Relaxed point defects in HfTa2C2 (Fddd)

Each is one defect in a periodic cell, named by the atoms that it adds and removes. Nearby atoms may have rearranged, and its site needn't be the most stable one. Unless it was free, the lattice is the bulk crystal's, which may come from another functional.

Cu in place of one Hf atom (C32CuHf15Ta32), relaxed in r2SCAN:
80
Lattice="-9.1365 6.2613 0 18.273 0 0 13.7048 0 -9.4129" pbc="T T T"
C 14.854 0.79 -8.659
Ta 12.709 0.803 -8.565
Ta 21.81 0.769 -8.572
C 23.99 0.771 -8.631
Ta 26.165 0.789 -8.579
Ta 8.096 3.921 -8.587
C 10.283 3.918 -8.643
Ta 12.472 3.905 -8.582
Ta 17.236 3.889 -8.552
C 19.42 3.918 -8.624
Ta 21.602 3.945 -8.562
Ta 16.987 0.833 -8.534
Hf 10.255 2.344 -7.067
C 7.993 2.356 -7.082
C 12.612 2.374 -7.05
Cu 14.849 2.406 -7.06
C 17.088 2.374 -7.067
Hf 23.987 2.358 -7.058
Hf 14.85 5.437 -7.059
C 3.44 5.498 -7.075
Hf 5.713 5.531 -7.059
Hf 10.28 5.5 -7.071
C 12.572 5.462 -7.083
Hf 19.445 2.344 -7.05
C 21.707 2.356 -7.035
C 7.987 5.498 -7.042
C 17.128 5.462 -7.034
Hf 19.42 5.5 -7.046
Ta 12.713 0.833 -5.583
Ta 16.991 0.803 -5.552
Ta 8.097 3.945 -5.555
Ta 12.464 3.889 -5.565
Ta 7.89 0.769 -5.545
C 14.846 0.79 -5.458
Ta 21.808 0.789 -5.538
C 23.983 0.771 -5.486
Ta 3.331 3.921 -5.531
C 10.28 3.918 -5.493
Ta 17.228 3.905 -5.535
C 19.417 3.918 -5.474
C 3.426 2.344 -3.924
Ta 5.605 2.322 -3.86
C 12.574 2.349 -3.948
Ta 14.76 2.329 -3.896
Ta 10.396 2.356 -3.887
Ta 19.522 2.36 -3.869
C -1.138 5.48 -3.927
Ta 1.038 5.462 -3.867
Ta 5.819 5.463 -3.85
C 7.995 5.479 -3.933
Ta 10.175 5.465 -3.88
Ta 14.96 5.484 -3.865
C 5.711 0.781 -2.356
Hf 7.998 0.792 -2.352
Hf 12.57 0.774 -2.368
C 14.851 0.782 -2.373
Hf 17.134 0.788 -2.352
Hf -1.139 3.9 -2.352
C 1.144 3.904 -2.366
Hf 7.998 3.897 -2.352
C 10.282 3.907 -2.385
Hf 12.572 3.915 -2.362
Hf 3.425 0.774 -2.336
C 10.284 0.781 -2.348
C 19.417 0.783 -2.331
Hf 3.423 3.915 -2.343
C 5.713 3.907 -2.319
C 14.851 3.904 -2.339
Ta 10.176 5.463 -0.854
Ta 1.235 2.329 -0.808
C 3.421 2.349 -0.756
Ta 10.39 2.322 -0.844
C 12.569 2.345 -0.78
Ta 5.599 2.356 -0.817
Ta 14.746 2.36 -0.835
Ta -3.315 5.462 -0.838
C -1.14 5.48 -0.778
Ta 1.035 5.484 -0.84
Ta 5.821 5.464 -0.824
C 8.001 5.479 -0.771

Cu in place of one Ta atom (C32CuHf16Ta31), relaxed in r2SCAN:
80
Lattice="-9.1365 6.2613 0 18.273 0 0 13.7048 0 -9.4129" pbc="T T T"
Ta 12.684 0.757 -8.556
C 14.844 0.779 -8.636
Ta 17.019 0.794 -8.581
Ta 21.787 0.756 -8.575
C 23.968 0.783 -8.639
Ta 26.131 0.814 -8.598
Ta 8.148 3.88 -8.604
C 10.292 3.913 -8.632
Ta 12.439 3.926 -8.576
Ta 17.229 3.9 -8.582
C 19.406 3.913 -8.641
Ta 21.585 3.922 -8.585
C 8.006 2.346 -7.103
Hf 10.287 2.346 -7.08
C 17.129 2.348 -7.078
Hf 19.411 2.337 -7.063
Hf 14.843 2.356 -7.05
Hf 23.981 2.363 -7.055
C 3.426 5.482 -7.081
Hf 5.722 5.46 -7.061
C 8.005 5.474 -7.056
C 12.56 5.465 -7.072
Hf 14.845 5.466 -7.066
Hf 19.407 5.484 -7.073
C 12.56 2.346 -7.04
C 21.694 2.348 -7.049
Hf 10.283 5.499 -7.028
C 17.128 5.481 -7.046
Ta 7.899 0.776 -5.551
Ta 8.103 3.926 -5.554
Ta 12.674 0.792 -5.519
C 14.849 0.783 -5.475
Ta 17.026 0.776 -5.534
Ta 21.803 0.796 -5.54
C 23.987 0.792 -5.494
Ta 3.318 3.902 -5.549
C 10.287 3.906 -5.478
Ta 12.464 3.898 -5.528
Ta 17.241 3.925 -5.549
C 19.414 3.913 -5.485
C 3.422 2.35 -3.932
Ta 5.605 2.341 -3.874
C 12.574 2.347 -3.906
Ta 10.402 2.362 -3.857
Ta 19.516 2.362 -3.872
C -1.141 5.48 -3.94
Ta 1.04 5.474 -3.875
Ta 5.824 5.467 -3.898
C 7.993 5.484 -3.931
Ta 10.174 5.465 -3.867
Ta 14.959 5.528 -3.901
Ta 14.743 2.328 -3.827
Hf 3.419 0.773 -2.355
C 5.704 0.774 -2.373
C 14.846 0.782 -2.354
Hf 17.113 0.809 -2.352
Hf -1.163 3.898 -2.366
C 1.137 3.921 -2.376
Hf 3.42 3.926 -2.355
Hf 7.981 3.914 -2.352
C 10.285 3.915 -2.366
C 14.86 3.933 -2.378
Hf 7.982 0.783 -2.345
C 10.28 0.779 -2.333
Hf 12.592 0.805 -2.294
C 19.408 0.781 -2.335
C 5.699 3.924 -2.337
Hf 12.6 3.889 -2.296
Ta -3.334 5.422 -0.855
Ta 5.803 5.49 -0.858
Ta 1.232 2.341 -0.839
C 3.423 2.347 -0.779
Ta 10.308 2.33 -0.843
Ta 5.607 2.36 -0.843
Cu 14.989 2.355 -0.823
C -1.154 5.458 -0.774
Ta 1.026 5.488 -0.842
C 7.978 5.507 -0.774
Ta 10.159 5.492 -0.842
C 12.455 2.342 -0.733

Cu in place of one C atom (C31CuHf16Ta32), relaxed in r2SCAN:
80
Lattice="-9.1365 6.2613 0 18.273 0 0 13.7048 0 -9.4129" pbc="T T T"
C 14.848 0.788 -8.657
Ta 12.657 0.773 -8.604
Ta 17.033 0.802 -8.578
Ta 21.812 0.773 -8.561
C 23.989 0.781 -8.624
Ta 26.17 0.793 -8.585
Ta 8.069 3.921 -8.568
Ta 12.461 3.938 -8.572
Ta 17.242 3.902 -8.563
C 19.439 3.876 -8.598
Ta 21.627 3.902 -8.556
C 10.262 3.953 -8.612
Hf 10.274 2.339 -7.063
C 12.553 2.342 -7.063
C 17.134 2.349 -7.073
C 7.991 2.35 -7.075
Hf 14.839 2.363 -7.107
C 3.431 5.48 -7.081
Hf 5.714 5.477 -7.103
Hf 10.28 5.501 -7.056
C 12.57 5.483 -7.067
Hf 19.422 2.336 -7.03
C 21.712 2.347 -7.02
Hf 23.991 2.36 -7.037
C 8.001 5.493 -7.047
Hf 14.855 5.464 -7.04
C 17.133 5.479 -7.035
Hf 19.422 5.486 -7.038
Ta 12.686 0.803 -5.55
Ta 8.111 3.926 -5.553
Ta 12.448 3.905 -5.556
Ta 7.9 0.769 -5.538
C 14.846 0.788 -5.507
Ta 17.004 0.77 -5.542
Ta 21.809 0.796 -5.532
C 23.99 0.782 -5.473
Ta 3.339 3.91 -5.522
C 10.279 3.916 -5.49
Ta 17.229 3.92 -5.526
C 19.421 3.915 -5.461
Ta 14.701 2.525 -4.05
C 12.529 2.353 -3.952
Ta 5.856 5.301 -4.047
C 8.031 5.472 -3.951
C 3.436 2.344 -3.916
Ta 10.361 2.371 -3.886
Ta 19.537 2.369 -3.86
C -1.142 5.489 -3.918
Ta 1.028 5.46 -3.86
Ta 10.2 5.457 -3.885
Ta 14.956 5.516 -3.852
Ta 5.613 2.313 -3.85
C 5.715 0.785 -2.351
Hf 12.443 0.778 -2.367
Cu 14.848 0.782 -2.412
Hf 17.255 0.79 -2.373
C 1.146 3.919 -2.361
Hf 8 3.905 -2.362
C 10.281 3.91 -2.376
Hf 12.56 3.922 -2.363
Hf 3.43 0.776 -2.339
Hf 8 0.792 -2.336
C 10.247 0.804 -2.329
C 19.454 0.764 -2.341
Hf -1.152 3.901 -2.338
Hf 3.447 3.931 -2.339
C 5.728 3.9 -2.324
C 14.836 3.93 -2.327
Ta 1.254 2.346 -0.835
Ta 5.619 2.334 -0.815
C 3.436 2.353 -0.77
Ta 10.372 2.351 -0.812
C 12.542 2.361 -0.769
Ta -3.327 5.498 -0.82
C -1.142 5.482 -0.764
Ta 1.038 5.484 -0.818
C 8.018 5.462 -0.773
Ta 10.189 5.477 -0.828
Ta 14.712 2.485 -0.749
Ta 5.852 5.345 -0.741
